Relaxed point defects in GeGa2Se2Br2 (R-3m)

Each is one defect in a periodic cell, named by the atoms that it adds and removes. Nearby atoms may have rearranged, and its site needn't be the most stable one. Unless it was free, the lattice is the bulk crystal's, which may come from another functional.

Ga in place of one Se atom (Br14Ga15Ge7Se13, charge -1), relaxed in r2SCAN+rVV10:
49
Lattice="-9.5739 3.3165 0 -1.9148 9.9495 0 -1.9148 -1.1055 -14.5312" pbc="T T T"
Ge -7.664 2.208 -14.51
Ge -3.829 2.2 -14.518
Ge -9.568 5.52 -14.523
Ge -5.736 5.533 -14.512
Ge -11.491 8.84 -14.522
Ge -7.655 8.843 -14.522
Ge -3.829 8.841 -14.512
Br -5.748 1.091 -12.835
Br -11.491 4.397 -12.802
Br -7.667 4.408 -12.837
Br -3.834 4.414 -12.837
Br -9.578 7.723 -12.849
Br -5.732 7.737 -12.793
Br -11.506 11.053 -12.799
Se -7.574 2.195 -9.608
Se -3.845 2.307 -9.622
Se -5.802 5.497 -9.627
Se -9.489 5.586 -9.614
Se -11.46 8.731 -9.613
Se -7.735 8.888 -9.6
Ga -3.823 8.843 -9.307
Ga -1.907 1.159 -8.645
Ga -5.794 7.734 -8.594
Ga -11.458 10.993 -8.647
Ga -5.694 1.125 -8.48
Ga -7.664 4.386 -8.483
Ga -3.872 4.467 -8.482
Ga -9.562 7.728 -8.441
Ga -1.917 1.149 -6.175
Ga -11.454 11.016 -6.174
Ga -7.672 4.412 -6.057
Ga -3.837 4.46 -6.056
Ga -5.811 7.71 -6.135
Ga -7.617 11.032 -6.055
Ga -9.559 7.737 -6.018
Se -9.601 3.285 -5.007
Se -3.844 6.665 -4.973
Se -5.709 9.926 -4.962
Se -5.747 3.304 -4.944
Se -1.933 3.333 -4.929
Se -7.684 6.592 -4.875
Se -9.549 9.951 -4.913
Br -1.905 1.111 -1.683
Br -7.655 4.408 -1.678
Br -3.824 4.428 -1.661
Br -5.745 7.732 -1.677
Br -1.915 7.742 -1.681
Br -9.576 7.751 -1.674
Br -7.639 11.045 -1.677

Ga in place of one Se atom (Br14Ga15Ge7Se13, charge -3), loosely relaxed in r2SCAN+rVV10:
49
Lattice="-9.5739 3.3165 0 -1.9148 9.9495 0 -1.9148 -1.1055 -14.5312" pbc="T T T"
Ge -7.687 2.144 -14.49
Ge -9.608 5.54 -14.499
Ge -5.777 5.512 -14.526
Ge -7.641 8.813 -14.527
Ge -3.832 8.844 -14.46
Ge -11.458 8.938 -14.468
Br -5.74 1.09 -12.839
Br -11.502 4.436 -12.796
Br -7.648 4.403 -12.827
Br -3.826 4.421 -12.837
Br -9.583 7.749 -12.81
Br -5.787 7.725 -12.818
Br -11.592 11.087 -12.684
Ga -3.81 8.833 -10.138
Se -3.844 2.246 -9.57
Se -5.755 5.504 -9.565
Se -9.487 5.574 -9.552
Se -7.621 2.21 -9.526
Se -11.468 8.748 -9.525
Se -7.726 8.88 -9.535
Ga -1.877 0.849 -8.682
Ga -5.518 7.871 -8.657
Ga -11.748 11.143 -8.633
Ga -5.73 1.125 -8.464
Ga -7.635 4.411 -8.458
Ga -3.853 4.406 -8.459
Ga -9.564 7.721 -8.407
Ga -1.896 1.141 -6.215
Ga -5.763 7.712 -6.188
Ga -11.464 11.011 -6.18
Ga -7.681 4.408 -6.034
Ga -3.823 4.447 -6.031
Ga -9.567 7.729 -5.988
Ga -7.615 11.027 -6.043
Se -9.596 3.28 -4.967
Se -5.697 9.928 -4.965
Se -5.747 3.298 -4.913
Se -1.933 3.338 -4.878
Se -7.676 6.594 -4.868
Se -3.843 6.642 -4.93
Se -9.53 9.938 -4.889
Br -1.899 1.091 -1.67
Br -3.844 4.426 -1.7
Br -9.545 7.742 -1.674
Br -5.729 7.741 -1.702
Br -1.896 7.772 -1.655
Br -7.641 11.076 -1.712
Br -7.689 4.43 -1.65
Ge -1.898 3.346 -0.003

Ga in place of one Se atom (Br14Ga15Ge7Se13, charge +2, atomic moments summing to 0.6 μB), relaxed in r2SCAN+rVV10:
49
Lattice="-9.5739 3.3165 0 -1.9148 9.9495 0 -1.9148 -1.1055 -14.5312" pbc="T T T"
Ge -7.674 2.239 -14.5
Ge -3.853 2.214 -14.511
Ge -5.75 5.526 -14.485
Br -9.589 7.739 -12.87
Br -5.786 1.118 -12.85
Br -11.524 4.407 -12.776
Br -7.664 4.438 -12.842
Br -3.841 4.399 -12.842
Br -11.534 11.068 -12.766
Br -5.693 7.775 -12.672
Ga -3.835 8.844 -10.95
Se -7.735 2.191 -9.586
Se -3.85 2.204 -9.606
Se -9.626 5.527 -9.592
Se -5.765 5.513 -9.604
Se -11.533 8.887 -9.61
Se -7.628 8.867 -9.605
Ga -5.756 1.082 -8.455
Ga -7.686 4.414 -8.46
Ga -3.88 4.454 -8.466
Ga -9.542 7.784 -8.487
Ga -5.595 7.789 -8.518
Ga -1.962 1.414 -8.31
Ga -11.323 10.911 -8.312
Ga -9.575 7.743 -6.06
Ga -5.75 7.739 -6.05
Ga -7.666 4.428 -6.038
Ga -3.862 4.423 -6.041
Ga -7.67 11.072 -6.033
Ga -1.945 1.042 -5.907
Ga -11.578 11.06 -5.897
Se -1.932 3.315 -4.959
Se -9.585 3.315 -4.865
Se -5.769 3.313 -4.909
Se -7.69 6.634 -4.936
Se -3.893 6.606 -4.861
Se -9.598 9.949 -4.936
Se -5.79 9.923 -4.879
Br -1.923 1.122 -1.737
Br -7.684 4.421 -1.737
Br -5.784 7.717 -1.678
Br -9.593 7.798 -1.691
Br -1.925 7.754 -1.729
Br -7.599 11.042 -1.663
Br -3.851 4.47 -1.613
Ge -9.589 3.326 -0.193
Ge -7.646 6.664 -0.044
Ge -9.591 9.917 -0.019
Ge -5.779 9.976 -0.012

Ga in place of one Se atom (Br14Ga15Ge7Se13, charge -2, atomic moments summing to 0.5 μB), relaxed in r2SCAN+rVV10:
49
Lattice="-9.5739 3.3165 0 -1.9148 9.9495 0 -1.9148 -1.1055 -14.5312" pbc="T T T"
Ge -7.683 2.196 -14.477
Ge -3.832 2.218 -14.493
Ge -9.595 5.532 -14.493
Ge -5.763 5.533 -14.49
Ge -7.655 8.836 -14.499
Ge -3.839 8.842 -14.465
Ge -11.491 8.879 -14.47
Br -5.761 1.097 -12.817
Br -11.506 4.419 -12.782
Br -7.669 4.417 -12.809
Br -3.84 4.417 -12.812
Br -9.591 7.74 -12.813
Br -5.761 7.744 -12.78
Br -11.544 11.066 -12.735
Ga -3.809 8.837 -9.725
Se -7.578 2.199 -9.59
Se -3.848 2.286 -9.616
Se -5.778 5.492 -9.615
Se -9.473 5.582 -9.596
Se -11.45 8.717 -9.587
Se -7.736 8.888 -9.583
Ga -1.893 1.038 -8.689
Ga -5.68 7.793 -8.65
Ga -11.56 11.039 -8.674
Ga -5.703 1.124 -8.482
Ga -7.642 4.388 -8.484
Ga -3.861 4.441 -8.484
Ga -9.55 7.718 -8.427
Ga -1.902 1.143 -6.222
Ga -5.785 7.712 -6.186
Ga -11.447 11.003 -6.213
Ga -7.669 4.4 -6.058
Ga -3.818 4.448 -6.056
Ga -7.609 11.028 -6.056
Ga -9.553 7.73 -6.005
Se -9.6 3.267 -5.02
Se -3.835 6.659 -4.984
Se -5.689 9.925 -4.983
Se -5.737 3.299 -4.936
Se -1.925 3.334 -4.912
Se -7.672 6.581 -4.883
Se -9.53 9.943 -4.908
Br -1.913 1.106 -1.657
Br -7.681 4.428 -1.651
Br -5.749 7.737 -1.665
Br -1.92 7.756 -1.652
Br -7.65 11.067 -1.661
Br -3.849 4.432 -1.646
Br -9.576 7.759 -1.647

Ga in place of one Br atom (Br13Ga15Ge7Se14, charge +2), loosely relaxed in r2SCAN+rVV10:
49
Lattice="-9.5739 3.3165 0 -1.9148 9.9495 0 -1.9148 -1.1055 -14.5312" pbc="T T T"
Ge -3.822 2.178 -14.514
Ge -7.675 2.184 -14.299
Br -11.554 4.388 -12.905
Br -3.861 4.468 -12.901
Br -9.529 7.688 -12.919
Br -5.756 1.01 -12.828
Br -7.611 4.412 -12.824
Br -11.549 11.061 -12.828
Ga -5.692 7.904 -11.59
Se -7.638 2.246 -9.683
Se -3.823 2.289 -9.721
Se -9.586 5.537 -9.718
Se -11.443 8.864 -9.726
Se -5.745 5.62 -9.635
Se -3.866 8.846 -9.594
Se -7.594 8.855 -9.619
Ga -1.953 1.186 -8.551
Ga -3.777 4.475 -8.565
Ga -9.592 7.709 -8.554
Ga -5.708 1.193 -8.548
Ga -7.709 4.446 -8.547
Ga -11.426 11.027 -8.546
Ga -5.751 7.749 -8.353
Ga -1.919 1.131 -6.118
Ga -7.646 4.455 -6.116
Ga -3.82 4.46 -6.133
Ga -9.55 7.762 -6.116
Ga -11.483 11.079 -6.114
Ga -7.64 11.082 -6.116
Ga -5.732 7.758 -5.961
Se -9.578 3.336 -5.023
Se -5.732 3.347 -5.007
Se -1.912 3.342 -5.017
Se -3.795 6.635 -4.956
Se -9.559 9.969 -5.011
Se -5.745 9.997 -4.955
Se -7.682 6.632 -4.946
Br -1.903 1.157 -1.795
Br -5.827 7.702 -1.8
Br -1.872 7.688 -1.785
Br -9.583 7.718 -1.669
Br -7.836 4.228 -1.609
Br -3.914 4.672 -1.583
Br -7.44 10.958 -1.615
Ge -5.696 9.879 -0.153
Ge -1.991 9.87 -0.159
Ge -3.849 6.677 -0.077
Ge -7.681 6.628 -0.029
Ge -9.585 9.912 -0.001

Ga in place of one Br atom (Br13Ga15Ge7Se14, charge -2), loosely relaxed in r2SCAN+rVV10:
49
Lattice="-9.5739 3.3165 0 -1.9148 9.9495 0 -1.9148 -1.1055 -14.5312" pbc="T T T"
Ge -9.358 5.356 -14.469
Ge -7.674 8.654 -14.358
Br -3.793 4.33 -13.173
Ge -5.804 7.404 -13.092
Br -7.657 4.277 -13.045
Br -11.48 10.855 -12.97
Br -9.547 7.515 -12.703
Br -5.696 1.283 -12.425
Br -11.481 4.436 -12.429
Ga -5.779 9.608 -12.294
Se -5.74 5.45 -9.69
Se -11.473 8.793 -9.667
Se -7.672 2.148 -9.604
Se -9.566 5.453 -9.628
Se -7.644 8.777 -9.584
Se -3.819 8.763 -9.599
Se -3.812 2.167 -9.509
Ga -5.77 1.041 -8.463
Ga -1.882 1.021 -8.458
Ga -7.654 4.365 -8.505
Ga -3.823 4.42 -8.496
Ga -5.734 7.623 -8.5
Ga -9.595 7.654 -8.509
Ga -11.486 10.963 -8.475
Ga -7.648 4.361 -6.092
Ga -3.816 4.403 -6.085
Ga -5.743 7.647 -6.082
Ga -9.585 7.653 -6.098
Ga -7.665 10.98 -6.056
Ga -1.884 1.009 -6.045
Ga -11.492 10.978 -6.05
Se -1.933 3.234 -4.973
Se -5.728 3.271 -4.995
Se -7.675 6.558 -4.954
Se -9.588 9.84 -4.958
Se -5.749 9.849 -4.966
Se -9.537 3.23 -4.921
Se -3.841 6.578 -4.897
Br -7.87 11.14 -2.231
Br -1.987 0.946 -1.999
Br -7.284 4.478 -1.951
Br -9.711 7.616 -1.928
Br -3.713 4.343 -1.839
Br -1.961 7.656 -1.612
Br -5.826 7.743 -1.53
Ge -5.697 3.077 -0.561
Ge -1.891 3.3 -0.385
Ge -9.634 9.909 -0.084
Ge -2.15 9.746 -0.037

Ga in place of one Br atom (Br13Ga15Ge7Se14, charge -4), loosely relaxed in r2SCAN+rVV10:
49
Lattice="-9.5739 3.3165 0 -1.9148 9.9495 0 -1.9148 -1.1055 -14.5312" pbc="T T T"
Ge -7.473 8.564 -14.395
Br -3.79 4.327 -13.151
Ge -5.717 7.272 -13.135
Br -7.737 4.291 -13.042
Br -11.412 10.825 -12.949
Br -5.696 1.276 -12.798
Br -9.603 7.504 -12.815
Br -11.522 4.433 -12.403
Ga -5.627 9.332 -11.98
Se -7.232 9.075 -10.017
Se -7.608 2.175 -9.62
Se -3.741 2.311 -9.554
Se -9.553 5.49 -9.611
Se -5.715 5.47 -9.6
Se -11.432 8.854 -9.629
Se -3.742 8.842 -9.526
Ga -5.657 1.077 -8.561
Ga -5.771 7.721 -8.586
Ga -7.673 4.391 -8.514
Ga -9.284 7.803 -8.482
Ga -11.422 10.993 -8.487
Ga -1.852 1.153 -8.449
Ga -3.699 4.481 -8.437
Ga -5.924 7.665 -6.17
Ga -7.719 4.361 -6.107
Ga -9.892 7.545 -6.104
Ga -7.76 10.924 -6.141
Ga -11.511 11.006 -6.072
Ga -2.002 1.086 -6.026
Ga -3.847 4.351 -6.03
Se -5.819 3.22 -5.043
Se -9.639 3.267 -4.962
Se -7.753 6.534 -4.99
Se -3.929 6.618 -5.018
Se -5.856 9.829 -5.014
Se -9.644 9.856 -4.971
Se -2.188 3.135 -4.694
Br -7.781 11.116 -2.065
Br -7.377 4.465 -1.978
Br -1.992 0.893 -1.947
Br -9.645 7.667 -1.933
Br -1.893 7.657 -1.756
Br -3.724 4.376 -1.649
Br -5.816 7.623 -1.597
Ge -5.764 3.207 -0.352
Ge -1.895 3.313 -0.154
Ge -9.558 9.913 -0.216
Ge -7.539 6.475 -0.062
Ge -2.204 9.65 -0.045

Ga in place of one Br atom (Br13Ga15Ge7Se14, charge +1, atomic moments summing to 0.6 μB), relaxed in r2SCAN+rVV10:
49
Lattice="-9.5739 3.3165 0 -1.9148 9.9495 0 -1.9148 -1.1055 -14.5312" pbc="T T T"
Ge -7.688 2.189 -14.464
Ge -3.866 2.231 -14.509
Ge -11.439 8.82 -14.527
Br -11.543 4.341 -12.878
Br -3.872 4.459 -12.878
Br -9.508 7.716 -12.896
Br -11.618 11.024 -12.852
Br -5.69 0.974 -12.846
Br -7.622 4.48 -12.845
Ga -5.694 7.846 -11.704
Se -7.648 2.252 -9.69
Se -3.822 2.274 -9.703
Se -9.583 5.543 -9.699
Se -11.453 8.869 -9.7
Se -5.735 5.607 -9.628
Se -7.609 8.871 -9.613
Se -3.852 8.86 -9.607
Ga -5.726 1.192 -8.543
Ga -1.938 1.178 -8.541
Ga -7.696 4.448 -8.544
Ga -3.781 4.46 -8.546
Ga -9.583 7.728 -8.545
Ga -11.442 11.049 -8.545
Ga -5.744 7.763 -8.39
Ga -1.916 1.138 -6.109
Ga -7.65 4.458 -6.112
Ga -3.822 4.466 -6.116
Ga -9.554 7.768 -6.112
Ga -11.475 11.078 -6.113
Ga -7.639 11.083 -6.113
Ga -5.738 7.763 -5.985
Se -9.577 3.335 -5.011
Se -5.737 3.346 -5.006
Se -1.912 3.351 -5.007
Se -7.682 6.642 -4.952
Se -3.798 6.651 -4.959
Se -9.556 9.973 -5.001
Se -5.74 9.995 -4.953
Br -1.915 1.136 -1.789
Br -5.781 7.683 -1.782
Br -1.906 7.696 -1.775
Br -9.578 7.717 -1.688
Br -7.701 4.309 -1.624
Br -3.901 4.514 -1.601
Br -7.558 11.05 -1.627
Ge -3.849 6.817 -0.055
Ge -5.558 9.81 -0.09
Ge -2.151 9.801 -0.086
Ge -7.7 6.554 -0.008

Ga in place of one Br atom (Br13Ga15Ge7Se14, charge -1, atomic moments summing to 0.6 μB), relaxed in r2SCAN+rVV10:
49
Lattice="-9.5739 3.3165 0 -1.9148 9.9495 0 -1.9148 -1.1055 -14.5312" pbc="T T T"
Ge -9.4 5.427 -14.439
Br -3.804 4.327 -13.116
Br -7.684 4.336 -13.008
Ge -5.799 7.304 -13.033
Br -11.518 10.877 -12.977
Br -9.459 7.609 -12.801
Br -5.735 1.209 -12.483
Br -11.503 4.369 -12.502
Ga -5.815 9.588 -12.281
Se -5.731 5.461 -9.663
Se -11.474 8.79 -9.667
Se -7.656 2.152 -9.625
Se -3.805 2.163 -9.551
Se -9.554 5.464 -9.632
Se -7.629 8.788 -9.572
Se -3.822 8.768 -9.592
Ga -1.881 1.033 -8.474
Ga -5.754 1.063 -8.471
Ga -7.646 4.359 -8.51
Ga -3.816 4.398 -8.498
Ga -5.727 7.633 -8.477
Ga -9.595 7.66 -8.512
Ga -11.467 10.968 -8.492
Ga -1.889 1.023 -6.059
Ga -7.644 4.365 -6.093
Ga -3.811 4.38 -6.08
Ga -9.569 7.663 -6.094
Ga -5.739 7.657 -6.061
Ga -11.485 10.981 -6.066
Ga -7.66 10.994 -6.059
Se -1.916 3.24 -4.963
Se -5.73 3.268 -4.972
Se -9.58 9.854 -4.959
Se -5.747 9.869 -4.962
Se -9.543 3.234 -4.947
Se -7.67 6.559 -4.948
Se -3.828 6.568 -4.913
Br -7.856 11.14 -2.083
Br -1.933 0.821 -1.964
Br -9.73 7.652 -1.872
Br -7.429 4.432 -1.845
Br -3.765 4.375 -1.779
Br -1.973 7.611 -1.677
Br -5.795 7.653 -1.605
Ge -5.75 3.194 -0.424
Ge -1.935 3.445 -0.24
Ge -2.247 9.615 -0.185
Ge -5.582 9.733 -0.116
Ge -9.559 9.934 -0.099

Ge in place of one Se atom (Br14Ga14Ge8Se13, charge -2), relaxed in r2SCAN+rVV10:
49
Lattice="-9.5739 3.3165 0 -1.9148 9.9495 0 -1.9148 -1.1055 -14.5312" pbc="T T T"
Ge -7.65 2.196 -14.517
Ge -9.582 5.532 -14.518
Ge -7.655 8.83 -14.528
Ge -3.826 8.842 -14.497
Ge -11.482 8.859 -14.513
Br -5.739 1.094 -12.835
Br -11.492 4.436 -12.838
Br -7.662 4.413 -12.831
Br -3.833 4.418 -12.836
Br -9.579 7.733 -12.828
Br -5.775 7.714 -12.85
Br -11.485 11.04 -12.82
Ge -3.828 8.847 -9.955
Se -3.841 2.239 -9.566
Se -5.756 5.52 -9.558
Se -9.528 5.564 -9.55
Se -7.63 2.212 -9.546
Se -11.472 8.786 -9.545
Se -7.704 8.863 -9.541
Ga -1.902 0.911 -8.6
Ga -5.576 7.844 -8.581
Ga -11.682 11.131 -8.594
Ga -5.74 1.116 -8.466
Ga -7.65 4.417 -8.463
Ga -3.846 4.414 -8.464
Ga -9.574 7.731 -8.419
Ga -1.91 1.139 -6.16
Ga -11.465 11.026 -6.16
Ga -5.767 7.716 -6.142
Ga -7.673 4.408 -6.041
Ga -3.829 4.439 -6.039
Ga -9.569 7.734 -6.001
Ga -7.628 11.037 -6.044
Se -9.593 3.289 -4.961
Se -5.748 3.303 -4.912
Se -1.931 3.329 -4.893
Se -7.67 6.602 -4.885
Se -3.834 6.639 -4.939
Se -9.553 9.948 -4.904
Se -5.72 9.931 -4.947
Br -1.897 1.099 -1.677
Br -7.664 4.422 -1.67
Br -3.828 4.421 -1.7
Br -9.56 7.741 -1.686
Br -5.731 7.747 -1.695
Br -1.907 7.752 -1.674
Br -7.653 11.068 -1.689
Ge -1.909 3.326 -0.002
Ge -3.843 6.629 0.001

Ge in place of one Br atom (Br13Ga14Ge8Se14, charge +1, atomic moments summing to 1.2 μB), loosely relaxed in r2SCAN+rVV10:
49
Lattice="-9.5739 3.3165 0 -1.9148 9.9495 0 -1.9148 -1.1055 -14.5312" pbc="T T T"
Ge -3.797 2.242 -14.507
Ge -5.731 5.625 -14.289
Ge -3.996 8.876 -14.292
Ge -7.564 8.843 -14.156
Br -7.614 4.513 -12.854
Br -11.499 11.182 -12.88
Br -5.737 1.108 -12.791
Br -11.539 4.459 -12.811
Br -3.905 4.555 -12.807
Br -9.576 7.847 -12.83
Ge -5.724 7.737 -12.629
Se -7.648 2.143 -9.651
Se -3.813 2.16 -9.653
Se -9.561 5.449 -9.665
Se -11.48 8.78 -9.659
Se -3.857 8.766 -9.659
Se -5.735 5.483 -9.632
Se -7.62 8.774 -9.643
Ga -5.73 1.045 -8.53
Ga -1.916 1.034 -8.536
Ga -7.658 4.346 -8.526
Ga -3.825 4.36 -8.522
Ga -9.569 7.655 -8.549
Ga -5.745 7.662 -8.475
Ga -11.486 10.98 -8.542
Ga -1.904 1.021 -6.1
Ga -7.647 4.353 -6.098
Ga -3.809 4.367 -6.097
Ga -9.559 7.679 -6.117
Ga -5.735 7.681 -6.054
Ga -11.49 10.99 -6.106
Ga -7.637 10.981 -6.096
Se -9.569 3.235 -4.977
Se -5.728 3.244 -4.984
Se -1.904 3.236 -4.997
Se -7.669 6.562 -4.973
Se -3.819 6.567 -4.957
Se -9.572 9.883 -4.992
Se -5.739 9.89 -4.945
Br -7.634 4.501 -1.695
Br -9.578 7.808 -1.75
Br -7.682 11.165 -1.689
Br -1.952 1.253 -1.596
Br -5.764 7.839 -1.644
Br -1.927 7.874 -1.628
Br -3.818 4.85 -1.521
Ge -7.621 6.733 -0.174
Ge -9.552 10.07 -0.151
Ge -5.827 3.389 -0.079

Ge in place of one Br atom (Br13Ga14Ge8Se14, charge +3), loosely relaxed in r2SCAN+rVV10:
49
Lattice="-9.5739 3.3165 0 -1.9148 9.9495 0 -1.9148 -1.1055 -14.5312" pbc="T T T"
Ge -3.78 2.141 -14.527
Ge -11.456 8.777 -14.527
Ge -7.615 2.145 -14.276
Br -11.523 4.331 -12.912
Br -3.838 4.453 -12.913
Br -9.466 7.65 -12.914
Br -5.693 0.925 -12.808
Br -7.555 4.406 -12.814
Br -11.512 11.031 -12.823
Ge -5.814 7.824 -11.205
Se -3.887 2.334 -9.778
Se -9.67 5.504 -9.765
Se -11.455 8.862 -9.785
Se -7.694 2.259 -9.725
Se -5.81 5.701 -9.598
Se -7.591 8.85 -9.568
Se -3.975 8.826 -9.586
Ga -2.052 1.227 -8.568
Ga -5.746 1.287 -8.554
Ga -7.83 4.435 -8.554
Ga -3.761 4.5 -8.589
Ga -9.661 7.656 -8.573
Ga -11.442 10.995 -8.571
Ga -5.793 7.769 -8.18
Ga -1.973 1.129 -6.127
Ga -7.698 4.481 -6.119
Ga -3.876 4.497 -6.148
Ga -9.586 7.765 -6.131
Ga -11.545 11.081 -6.135
Ga -7.67 11.084 -6.12
Ga -5.792 7.775 -5.792
Se -9.627 3.332 -5.056
Se -5.78 3.366 -5.052
Se -1.965 3.358 -5.069
Se -9.601 9.978 -5.061
Se -7.771 6.629 -4.902
Se -3.815 6.64 -4.922
Se -5.784 10.048 -4.907
Br -1.844 1.118 -1.787
Br -1.817 7.642 -1.789
Br -5.803 7.666 -1.801
Br -9.548 7.678 -1.655
Br -7.784 4.16 -1.574
Br -3.889 4.64 -1.579
Br -7.377 10.936 -1.564
Ge -3.8 6.663 -0.102
Ge -5.626 9.824 -0.119
Ge -1.966 9.82 -0.144
Ge -7.633 6.575 -0.022

Ge in place of one Br atom (Br13Ga14Ge8Se14, charge -1), loosely relaxed in r2SCAN+rVV10:
49
Lattice="-9.5739 3.3165 0 -1.9148 9.9495 0 -1.9148 -1.1055 -14.5312" pbc="T T T"
Ge -7.482 8.933 -14.273
Ge -5.396 6.163 -13.894
Br -5.721 1.311 -12.86
Br -7.773 4.34 -12.914
Br -11.388 10.925 -12.944
Br -3.761 4.479 -12.824
Br -9.494 7.681 -12.749
Br -2.126 0.616 -12.617
Ge -5.591 8.251 -12.599
Se -7.71 2.187 -9.607
Se -3.873 2.206 -9.582
Se -9.638 5.515 -9.624
Se -5.811 5.511 -9.617
Se -11.529 8.836 -9.625
Se -7.709 8.827 -9.593
Se -3.861 8.809 -9.541
Ga -5.802 1.086 -8.479
Ga -1.961 1.089 -8.466
Ga -7.736 4.396 -8.495
Ga -3.879 4.426 -8.493
Ga -9.638 7.713 -8.489
Ga -5.806 7.705 -8.472
Ga -11.524 11.014 -8.461
Ga -7.713 4.401 -6.072
Ga -3.878 4.412 -6.074
Ga -9.634 7.708 -6.072
Ga -5.798 7.708 -6.055
Ga -7.716 11.047 -6.06
Ga -1.975 1.09 -6.046
Ga -11.529 11.032 -6.046
Se -5.794 3.308 -4.954
Se -7.725 6.603 -4.953
Se -9.629 3.293 -4.929
Se -1.981 3.298 -4.94
Se -3.884 6.605 -4.93
Se -9.625 9.908 -4.946
Se -5.816 9.917 -4.943
Br -7.36 4.631 -1.94
Br -9.561 7.72 -1.901
Br -7.924 11.159 -1.93
Br -1.948 1.141 -1.785
Br -3.714 4.36 -1.69
Br -5.799 7.772 -1.565
Br -2.092 7.496 -1.521
Ge -5.718 3.343 -0.207
Ge -1.886 3.317 -0.223
Ge -7.527 6.566 -0.155
Ge -9.315 9.899 -0.069
Ge -1.951 9.811 -0.04

Ge in place of one Br atom (Br13Ga14Ge8Se14, charge -3), loosely relaxed in r2SCAN+rVV10:
49
Lattice="-9.5739 3.3165 0 -1.9148 9.9495 0 -1.9148 -1.1055 -14.5312" pbc="T T T"
Ge -7.47 8.686 -14.071
Ge -4.101 8.719 -14.104
Ge -5.793 5.758 -14.025
Br -5.729 1.323 -12.823
Br -11.366 10.949 -12.834
Br -7.879 4.386 -12.743
Br -3.715 4.433 -12.713
Br -11.59 4.454 -12.736
Br -9.655 7.619 -12.728
Ge -5.775 7.736 -12.544
Se -5.719 5.516 -9.674
Se -7.626 8.842 -9.726
Se -3.776 8.852 -9.68
Se -7.627 2.206 -9.628
Se -3.789 2.223 -9.6
Se -9.56 5.541 -9.627
Se -11.465 8.863 -9.632
Ga -5.716 7.74 -8.601
Ga -5.719 1.068 -8.525
Ga -1.881 1.087 -8.499
Ga -7.639 4.422 -8.524
Ga -3.813 4.435 -8.499
Ga -9.536 7.762 -8.527
Ga -11.473 11.065 -8.504
Ga -5.731 7.743 -6.159
Ga -1.899 1.115 -6.076
Ga -7.639 4.415 -6.099
Ga -3.809 4.416 -6.076
Ga -9.559 7.729 -6.102
Ga -11.469 11.078 -6.079
Ga -7.649 11.066 -6.099
Se -5.738 3.322 -4.955
Se -7.626 6.628 -4.99
Se -3.831 6.641 -4.982
Se -9.563 9.934 -4.973
Se -5.743 9.927 -4.981
Se -9.565 3.332 -4.939
Se -1.9 3.311 -4.936
Br -3.806 4.28 -1.904
Br -7.564 4.53 -1.868
Br -7.809 11.166 -1.86
Br -9.565 7.744 -1.838
Br -1.929 1.148 -1.651
Br -1.919 7.675 -1.655
Br -5.805 7.745 -1.605
Ge -5.755 3.346 -0.323
Ge -1.994 3.315 -0.101
Ge -7.671 6.608 -0.062
Ge -9.598 10.007 -0.095

Ge in place of one Br atom (Br13Ga14Ge8Se14, charge +2, atomic moments summing to 0.6 μB), relaxed in r2SCAN+rVV10:
49
Lattice="-9.5739 3.3165 0 -1.9148 9.9495 0 -1.9148 -1.1055 -14.5312" pbc="T T T"
Ge -3.814 2.187 -14.515
Ge -11.427 8.789 -14.517
Ge -7.644 2.151 -14.391
Br -11.502 4.339 -12.86
Br -3.841 4.439 -12.866
Br -9.47 7.675 -12.876
Br -5.669 0.94 -12.815
Br -7.587 4.422 -12.81
Br -11.545 11.009 -12.818
Ge -5.773 7.805 -11.391
Se -3.879 2.307 -9.753
Se -11.469 8.86 -9.754
Se -7.689 2.252 -9.716
Se -9.652 5.522 -9.744
Se -5.787 5.668 -9.646
Se -3.952 8.829 -9.639
Se -7.618 8.863 -9.619
Ga -5.757 1.237 -8.553
Ga -2.023 1.203 -8.574
Ga -7.784 4.443 -8.566
Ga -3.786 4.48 -8.58
Ga -9.636 7.692 -8.568
Ga -11.467 11.019 -8.58
Ga -5.799 7.772 -8.292
Ga -1.969 1.117 -6.131
Ga -7.682 4.469 -6.126
Ga -3.877 4.487 -6.141
Ga -9.586 7.767 -6.13
Ga -11.541 11.084 -6.14
Ga -7.676 11.078 -6.119
Ga -5.79 7.772 -5.893
Se -9.618 3.336 -5.051
Se -1.962 3.347 -5.065
Se -5.775 3.353 -5.034
Se -9.61 9.976 -5.045
Se -7.745 6.632 -4.933
Se -3.829 6.65 -4.945
Se -5.784 10.02 -4.927
Br -5.756 7.664 -1.759
Br -1.867 1.108 -1.744
Br -9.548 7.689 -1.668
Br -1.86 7.673 -1.722
Br -7.726 4.225 -1.562
Br -3.864 4.554 -1.564
Br -7.462 10.984 -1.572
Ge -7.652 6.544 -0.002
Ge -3.813 6.731 -0.015
Ge -5.569 9.805 -0.049
Ge -2.056 9.807 -0.011
